Relaxed point defects in HfAl4C4 (P-3m1)

Each is one defect in a periodic cell, named by the atoms that it adds and removes. Nearby atoms may have rearranged, and its site needn't be the most stable one. Unless it was free, the lattice is the bulk crystal's, which may come from another functional.

One interstitial He atom (Al32C32HeHf8), relaxed in r2SCAN with the lattice free:
73
Lattice="3.33 5.7677 0 0 -11.5354 0 0 23.0709 -21.9484" pbc="T T T"
C 0.003 17.279 -21.943
C 1.668 20.163 -21.943
C 0.003 23.047 -21.944
C 1.669 25.93 -21.943
Hf 0.003 13.434 -20.61
Hf 1.668 16.318 -20.61
Hf 0.003 19.201 -20.61
Hf 1.668 22.085 -20.61
C 0.003 9.589 -19.243
C 1.668 12.472 -19.243
C 0.003 15.356 -19.243
C 1.668 18.24 -19.243
Al 0.003 11.511 -18.328
Al 1.669 14.395 -18.328
Al 0.003 17.279 -18.328
Al 1.668 20.163 -18.328
C 0.003 5.743 -16.397
C 1.669 8.627 -16.397
C 0.003 11.511 -16.397
C 1.668 14.395 -16.397
Al 0.003 9.589 -16.072
Al 1.668 12.472 -16.072
Al 0.003 15.356 -16.076
Al 1.669 18.24 -16.072
Al 0.003 5.741 -14.244
Al 1.67 8.629 -14.244
Al 0.003 11.511 -14.236
Al 1.666 14.396 -14.244
C 0.003 3.821 -13.889
C 1.668 6.705 -13.898
C 0.003 9.588 -13.898
C 1.669 12.473 -13.898
Al 0.003 3.821 -11.969
Al 1.641 6.721 -11.984
Al 0.003 9.557 -11.984
Al 1.696 12.489 -11.984
C 0.003 5.755 -10.98
C 1.659 8.622 -10.98
C 0.003 11.511 -10.993
C 1.678 14.389 -10.98
Al 0.003 1.832 -9.986
Al 1.726 4.816 -9.986
Al 0.003 7.666 -9.969
Al 1.611 10.583 -9.986
He 0.003 3.821 -9.379
C 0.003 1.888 -8.052
C 1.678 4.788 -8.052
C 1.659 10.555 -8.052
C 0.003 7.666 -8.046
Al 0.003 -0.024 -7.674
Al 1.676 2.855 -7.691
Al 0.003 5.752 -7.691
Al 1.661 8.623 -7.691
Al 0.003 -3.869 -5.86
Al 1.667 -0.984 -5.864
Al 0.003 1.896 -5.864
Al 1.67 4.783 -5.864
C 0.003 -0.024 -5.532
C 1.668 2.86 -5.543
C 0.003 5.743 -5.543
C 1.669 8.628 -5.543
Al 0.003 -5.793 -3.61
Al 1.669 -2.908 -3.61
Al 0.003 -0.024 -3.605
Al 1.668 2.86 -3.61
C 0.003 -3.869 -2.698
C 1.669 -0.986 -2.695
C 0.003 1.899 -2.695
C 1.668 4.782 -2.695
Hf 0.003 -7.715 -1.327
Hf 1.668 -4.831 -1.327
Hf 0.003 -1.947 -1.327
Hf 1.669 0.937 -1.327

One interstitial Zn atom (Al56C56Hf14Zn), relaxed in r2SCAN with the lattice free:
127
Lattice="6.6636 5.7709 0 -4.9977 -14.4272 0 -13.3272 -11.5417 -21.9675" pbc="T T T"
Hf -13.337 -21.161 -20.696
Hf -15.003 -18.282 -20.689
Hf -13.322 -15.38 -20.696
Hf -9.996 -15.376 -20.689
Hf -11.649 -12.509 -20.689
Hf -9.988 -9.626 -20.696
Hf -11.661 -18.275 -20.64
C -14.952 -22.097 -19.274
C -9.995 -13.466 -19.259
C -8.37 -10.558 -19.274
C -6.661 -7.742 -19.274
C -13.332 -19.236 -19.25
C -11.657 -16.347 -19.25
C -11.658 -10.585 -19.25
Al -13.467 -17.229 -18.444
Al -9.852 -17.233 -18.444
Al -11.65 -14.434 -18.371
Al -8.328 -14.415 -18.371
Al -10.006 -11.547 -18.371
Al -8.329 -8.656 -18.379
Al -6.665 -5.935 -18.444
Zn -11.661 -18.275 -17.229
C -11.663 -20.154 -16.431
C -10.032 -17.337 -16.431
C -8.376 -14.473 -16.408
C -11.677 -14.363 -16.408
C -9.931 -11.56 -16.408
C -6.623 -11.562 -16.431
C -8.329 -8.656 -16.417
Al -8.34 -16.379 -16.089
Al -9.995 -13.466 -16.087
Al -8.298 -10.576 -16.089
Al -6.681 -7.67 -16.089
Al -13.447 -19.304 -15.969
Al -11.659 -16.212 -15.969
Al -4.878 -4.88 -15.969
Al -8.329 -8.656 -14.257
Al -11.663 -20.186 -14.19
Al -10.004 -17.321 -14.19
Al -8.374 -14.467 -14.199
Al -9.938 -11.562 -14.199
Al -6.651 -11.546 -14.19
Al -5.008 -8.597 -14.199
C -8.338 -16.38 -13.902
C -9.995 -13.466 -13.87
C -6.687 -13.477 -13.897
C -8.299 -10.574 -13.902
C -4.995 -10.554 -13.897
C -6.683 -7.672 -13.902
C -4.975 -4.824 -13.897
Al -8.326 -16.367 -11.972
Al -6.676 -13.472 -11.963
Al -8.316 -10.569 -11.972
Al -4.996 -10.565 -11.963
Al -6.678 -7.689 -11.972
Al -3.331 -7.695 -11.952
Al -4.984 -4.817 -11.963
C -11.662 -20.196 -11.012
C -9.996 -17.315 -11.012
C -8.327 -14.433 -11.002
C -6.66 -11.542 -11.012
C -5.003 -8.655 -11.002
C -3.327 -5.767 -11.002
C -1.665 -2.886 -11.002
Al -6.668 -15.391 -9.974
Al -8.328 -12.496 -9.975
Al -4.997 -12.504 -9.981
Al -6.662 -9.613 -9.974
Al -3.325 -9.623 -9.975
Al -5.004 -6.736 -9.975
Al -3.327 -3.851 -9.974
C -6.662 -15.389 -8.074
C -4.997 -12.504 -8.079
C -6.663 -9.619 -8.074
C -3.33 -9.619 -8.076
C -4.998 -6.733 -8.076
C -1.665 -6.732 -8.076
C -3.331 -3.847 -8.074
Al -6.662 -11.542 -7.71
Al -3.332 -11.542 -7.71
Al -4.996 -8.657 -7.71
Al -1.665 -8.656 -7.71
Al -3.332 -5.771 -7.71
Al -1.665 -2.886 -7.708
Al 0.001 0.001 -7.71
Al -6.663 -15.389 -5.878
Al -4.997 -12.504 -5.879
Al -3.331 -9.619 -5.877
Al -1.665 -6.732 -5.877
Al -3.331 -3.847 -5.878
Al 0.001 -3.848 -5.878
Al 1.666 -0.962 -5.877
C -3.331 -11.542 -5.574
C -4.997 -8.657 -5.575
C -1.665 -8.656 -5.575
C -3.331 -5.771 -5.575
C 0.001 -5.771 -5.574
C -1.665 -2.886 -5.575
C 0.001 0 -5.574
Al -3.332 -11.543 -3.639
Al -1.663 -8.656 -3.64
Al -3.333 -5.769 -3.64
Al 0.002 -5.771 -3.639
Al -1.665 -2.886 -3.641
Al 1.666 -2.888 -3.64
Al 0.001 0.001 -3.639
C -4.997 -12.504 -2.73
C -3.331 -9.619 -2.735
C 0 -9.618 -2.735
C -1.665 -6.733 -2.735
C 0.001 -3.847 -2.735
C 1.666 -0.962 -2.735
C 3.333 1.923 -2.735
Hf -1.668 -10.582 -1.367
Hf 0.004 -7.692 -1.358
Hf -1.662 -4.811 -1.367
Hf 1.667 -4.814 -1.358
Hf 0.001 -1.921 -1.367
Hf 3.333 -1.924 -1.37
Hf 1.663 0.963 -1.358
C -3.333 -11.54 -0.017
C -1.666 -8.655 -0.023
C 0 -5.774 -0.017
C 1.668 -2.886 -0.023
C 0.004 0 -0.017
C 3.332 -0.001 -0.023
C 4.999 2.885 -0.024
